Relaxed structures from a DFT study of CHCHCCH adsorbed on Mo/Si-terminated tetragonal MoSi2(110)

They can include metastable forms and reference structures, such as a clean host or a free molecule. Learned potentials proposed many of the starting structures, and made any amorphous part.

A slab (C4H3Mo28Si56), relaxed in rev-vdW-DF2 with the first 42 atoms held:
91
Lattice="12.0174 0 0 -6.0044 10.4182 0 0 0 22.5" pbc="T T F"
Si 10.746 0.245 6
Mo 8.155 0.744 6
Si 5.564 1.243 6
Si 3.021 1.733 6
Mo 0.43 2.232 6
Si 9.857 2.732 6
Si 7.314 3.222 6
Mo 4.723 3.721 6
Si 2.132 4.22 6
Si -0.411 4.71 6
Mo -3.002 5.209 6
Si 6.424 5.708 6
Si 3.881 6.198 6
Mo 1.29 6.697 6
Si -1.301 7.197 6
Si -3.844 7.686 6
Mo 5.583 8.186 6
Si 2.992 8.685 6
Si 0.449 9.175 6
Mo -2.142 9.674 6
Si -4.733 10.173 6
Mo 0 0 8.274
Si 9.426 0.499 8.274
Si 6.884 0.989 8.274
Mo 4.293 1.488 8.274
Si 1.702 1.988 8.274
Si -0.841 2.477 8.274
Mo 8.585 2.977 8.274
Si 5.994 3.476 8.274
Si 3.451 3.966 8.274
Mo 0.86 4.465 8.274
Si -1.731 4.964 8.274
Si 7.744 5.454 8.274
Mo 5.153 5.953 8.274
Si 2.562 6.452 8.274
Si 0.019 6.942 8.274
Mo -2.572 7.441 8.274
Si 6.854 7.941 8.274
Si 4.312 8.431 8.274
Mo 1.721 8.93 8.274
Si -0.871 9.429 8.274
Si -3.413 9.919 8.274
Mo 8.163 0.748 10.506
Mo 0.418 2.228 10.517
Si 9.85 2.735 10.537
Mo 4.715 3.726 10.526
Si -0.417 4.717 10.548
Mo 9.007 5.203 10.492
Mo 1.29 6.699 10.511
Mo 5.587 8.187 10.519
Si 10.738 0.246 10.575
Si 5.574 1.25 10.587
Si 3.014 1.732 10.586
Si 7.304 3.224 10.553
Si 2.129 4.217 10.575
Si 6.422 5.705 10.564
Si 3.878 6.202 10.569
Si -1.293 7.189 10.57
Si -3.846 7.673 10.56
Si 2.999 8.682 10.555
Si 0.459 9.186 10.574
Mo -2.125 9.687 10.598
Si -4.745 10.191 10.569
Si -0.895 2.519 12.742
Mo 8.579 2.983 12.69
Mo 0.836 4.471 12.704
Mo 5.148 5.958 12.716
Mo -2.576 7.353 12.701
Mo 1.757 8.936 12.704
Mo 0.039 0.035 12.773
Si 9.416 0.524 12.84
Si 6.95 0.987 12.828
Mo 4.305 1.536 12.779
Si 5.978 3.475 12.82
Si -1.759 4.941 12.788
Si 7.762 5.424 12.798
Si 2.535 6.454 12.813
Si 0.051 6.926 12.836
Si 6.821 7.894 12.832
Si 4.351 8.454 12.814
Si -3.514 9.746 12.768
Si 1.661 2.096 12.911
Si 3.468 3.959 12.856
Si -0.758 9.298 12.974
C 3.223 0.168 14.281
C -1.379 10.367 14.388
C 0.957 1.095 14.56
C 2.255 0.865 15.07
H 0.302 1.671 15.224
H 5.233 0.221 15.259
H 2.527 1.233 16.069

A slab (C4H3Mo28Si56), relaxed in rev-vdW-DF2 with the first 42 atoms held:
91
Lattice="12.0174 0 0 -6.0044 10.4182 0 0 0 22.5" pbc="T T F"
Si 10.746 0.245 6
Mo 8.155 0.744 6
Si 5.564 1.243 6
Si 3.021 1.733 6
Mo 0.43 2.232 6
Si 9.857 2.732 6
Si 7.314 3.222 6
Mo 4.723 3.721 6
Si 2.132 4.22 6
Si -0.411 4.71 6
Mo -3.002 5.209 6
Si 6.424 5.708 6
Si 3.881 6.198 6
Mo 1.29 6.697 6
Si -1.301 7.197 6
Si -3.844 7.686 6
Mo 5.583 8.186 6
Si 2.992 8.685 6
Si 0.449 9.175 6
Mo -2.142 9.674 6
Si -4.733 10.173 6
Mo 0 0 8.274
Si 9.426 0.499 8.274
Si 6.884 0.989 8.274
Mo 4.293 1.488 8.274
Si 1.702 1.988 8.274
Si -0.841 2.477 8.274
Mo 8.585 2.977 8.274
Si 5.994 3.476 8.274
Si 3.451 3.966 8.274
Mo 0.86 4.465 8.274
Si -1.731 4.964 8.274
Si 7.744 5.454 8.274
Mo 5.153 5.953 8.274
Si 2.562 6.452 8.274
Si 0.019 6.942 8.274
Mo -2.572 7.441 8.274
Si 6.854 7.941 8.274
Si 4.312 8.431 8.274
Mo 1.721 8.93 8.274
Si -0.871 9.429 8.274
Si -3.413 9.919 8.274
Mo 8.155 0.732 10.54
Mo 0.427 2.227 10.495
Mo 4.723 3.727 10.513
Mo -2.996 5.204 10.504
Mo 5.585 8.173 10.548
Mo -2.144 9.687 10.488
Si -4.721 10.177 10.548
Si 10.748 0.251 10.566
Si 5.567 1.252 10.563
Si 3.017 1.734 10.554
Si 9.857 2.736 10.562
Si 7.315 3.22 10.559
Si 2.124 4.204 10.56
Si -0.425 4.708 10.567
Si 6.441 5.703 10.556
Si 3.886 6.206 10.599
Mo 1.286 6.711 10.572
Si -1.287 7.203 10.567
Si -3.843 7.689 10.556
Si 2.995 8.669 10.611
Si 0.443 9.177 10.571
Mo 0.047 0.028 12.695
Mo 4.296 1.506 12.704
Mo 8.57 2.985 12.714
Mo 0.81 4.394 12.702
Mo -2.557 7.464 12.675
Si 6.876 0.988 12.835
Si 1.694 2 12.799
Si -0.842 2.43 12.793
Si 5.984 3.511 12.796
Si 3.477 3.923 12.829
Si -1.778 4.971 12.846
Si 7.777 5.463 12.8
Mo 5.161 5.957 12.769
Si 2.49 6.196 12.803
Si 6.928 7.96 12.829
Mo 1.721 8.997 12.82
Si -0.927 9.456 12.761
Si -3.392 9.934 12.802
Si 9.399 0.537 12.865
Si 4.414 8.638 12.866
Si -0.073 6.808 13.098
C 2.844 7.432 14.181
C 4.313 7.356 14.269
C 0.517 7.941 14.502
C 1.853 8.052 14.972
H -0.27 8.444 15.076
H 4.81 7.579 15.225
H 2.108 8.639 15.861

A slab (C4H3Mo28Si56), relaxed in rev-vdW-DF2 with the first 42 atoms held:
91
Lattice="12.0174 0 0 -6.0044 10.4182 0 0 0 22.5" pbc="T T F"
Si 10.746 0.245 6
Mo 8.155 0.744 6
Si 5.564 1.243 6
Si 3.021 1.733 6
Mo 0.43 2.232 6
Si 9.857 2.732 6
Si 7.314 3.222 6
Mo 4.723 3.721 6
Si 2.132 4.22 6
Si -0.411 4.71 6
Mo -3.002 5.209 6
Si 6.424 5.708 6
Si 3.881 6.198 6
Mo 1.29 6.697 6
Si -1.301 7.197 6
Si -3.844 7.686 6
Mo 5.583 8.186 6
Si 2.992 8.685 6
Si 0.449 9.175 6
Mo -2.142 9.674 6
Si -4.733 10.173 6
Mo 0 0 8.274
Si 9.426 0.499 8.274
Si 6.884 0.989 8.274
Mo 4.293 1.488 8.274
Si 1.702 1.988 8.274
Si -0.841 2.477 8.274
Mo 8.585 2.977 8.274
Si 5.994 3.476 8.274
Si 3.451 3.966 8.274
Mo 0.86 4.465 8.274
Si -1.731 4.964 8.274
Si 7.744 5.454 8.274
Mo 5.153 5.953 8.274
Si 2.562 6.452 8.274
Si 0.019 6.942 8.274
Mo -2.572 7.441 8.274
Si 6.854 7.941 8.274
Si 4.312 8.431 8.274
Mo 1.721 8.93 8.274
Si -0.871 9.429 8.274
Si -3.413 9.919 8.274
Mo 0.43 2.235 10.524
Mo 4.722 3.714 10.513
Mo -3 5.222 10.499
Mo 1.287 6.696 10.522
Si -3.853 7.685 10.547
Mo 5.579 8.171 10.5
Mo -2.153 9.684 10.514
Si -4.74 10.171 10.541
Si 10.739 0.233 10.569
Mo 8.163 0.727 10.594
Si 5.546 1.232 10.568
Si 3.01 1.734 10.573
Si 9.87 2.738 10.576
Si 7.321 3.236 10.562
Si 2.131 4.218 10.562
Si -0.411 4.712 10.569
Si 6.428 5.706 10.556
Si 3.877 6.188 10.56
Si -1.298 7.204 10.568
Si 2.997 8.675 10.582
Si 0.442 9.18 10.585
Mo 8.619 3.07 12.706
Mo 0.879 4.473 12.72
Mo 5.15 5.928 12.705
Mo -2.592 7.459 12.694
Mo 6.011 10.386 12.691
Si 6.859 1.188 12.772
Mo 4.311 1.445 12.775
Si 1.674 1.964 12.845
Si 5.979 3.516 12.821
Si 3.473 3.933 12.796
Si -1.737 5.016 12.798
Si 7.766 5.477 12.796
Si 2.562 6.46 12.813
Si 0.04 6.943 12.844
Si 6.822 7.922 12.802
Si 4.357 8.412 12.812
Mo 1.716 8.88 12.776
Si -3.477 9.893 12.754
Si -0.782 2.492 12.873
Si -0.948 9.351 12.916
Si 9.573 0.611 12.998
C 7.217 0.126 14.282
C 2.594 10.221 14.39
C 4.773 0.131 14.569
C 0.054 10.277 15.079
H -2.057 10.262 15.231
H 3.056 9.738 15.26
H 0.172 9.841 16.081

A slab (C4H3Mo28Si56), relaxed in rev-vdW-DF2 with the first 42 atoms held:
91
Lattice="12.0174 0 0 -6.0044 10.4182 0 0 0 22.5" pbc="T T F"
Si 10.746 0.245 6
Mo 8.155 0.744 6
Si 5.564 1.243 6
Si 3.021 1.733 6
Mo 0.43 2.232 6
Si 9.857 2.732 6
Si 7.314 3.222 6
Mo 4.723 3.721 6
Si 2.132 4.22 6
Si -0.411 4.71 6
Mo -3.002 5.209 6
Si 6.424 5.708 6
Si 3.881 6.198 6
Mo 1.29 6.697 6
Si -1.301 7.197 6
Si -3.844 7.686 6
Mo 5.583 8.186 6
Si 2.992 8.685 6
Si 0.449 9.175 6
Mo -2.142 9.674 6
Si -4.733 10.173 6
Mo 0 0 8.274
Si 9.426 0.499 8.274
Si 6.884 0.989 8.274
Mo 4.293 1.488 8.274
Si 1.702 1.988 8.274
Si -0.841 2.477 8.274
Mo 8.585 2.977 8.274
Si 5.994 3.476 8.274
Si 3.451 3.966 8.274
Mo 0.86 4.465 8.274
Si -1.731 4.964 8.274
Si 7.744 5.454 8.274
Mo 5.153 5.953 8.274
Si 2.562 6.452 8.274
Si 0.019 6.942 8.274
Mo -2.572 7.441 8.274
Si 6.854 7.941 8.274
Si 4.312 8.431 8.274
Mo 1.721 8.93 8.274
Si -0.871 9.429 8.274
Si -3.413 9.919 8.274
Mo 8.16 0.747 10.508
Si 5.562 1.263 10.549
Mo 0.422 2.234 10.525
Mo 4.702 3.72 10.5
Si -0.399 4.716 10.542
Si 6.397 5.694 10.538
Mo 1.289 6.704 10.499
Mo 5.583 8.187 10.518
Mo -2.143 9.685 10.493
Si 10.74 0.244 10.577
Si 3.013 1.732 10.567
Si 9.849 2.715 10.562
Si 2.14 4.217 10.556
Mo -2.998 5.204 10.607
Si 3.867 6.2 10.557
Si -1.299 7.209 10.578
Si -3.836 7.7 10.594
Si 3.002 8.686 10.557
Si 0.441 9.181 10.551
Si -4.733 10.177 10.566
Si 7.291 3.221 10.653
Si 6.87 0.943 12.746
Mo 4.3 1.461 12.698
Mo 0.873 4.476 12.699
Mo 5.121 5.931 12.698
Mo 1.733 8.942 12.688
Mo 6.008 10.416 12.723
Si 9.39 0.49 12.833
Si 1.676 1.992 12.828
Si -0.835 2.47 12.836
Mo 8.56 2.947 12.847
Si 3.466 3.952 12.821
Si -1.596 4.922 12.836
Si 7.569 5.506 12.786
Si 2.539 6.466 12.818
Si 0.106 6.962 12.802
Mo -2.551 7.458 12.792
Si 6.812 7.959 12.838
Si 4.327 8.4 12.833
Si -0.882 9.415 12.785
Si -3.387 9.893 12.791
Si 5.848 3.481 13.264
C 8.538 4.85 14.277
C -2.385 5.821 14.319
C 7.075 2.958 14.627
C 8.176 3.742 15.068
H 6.801 2.077 15.218
H -1.792 5.95 15.239
H 8.759 3.464 15.956
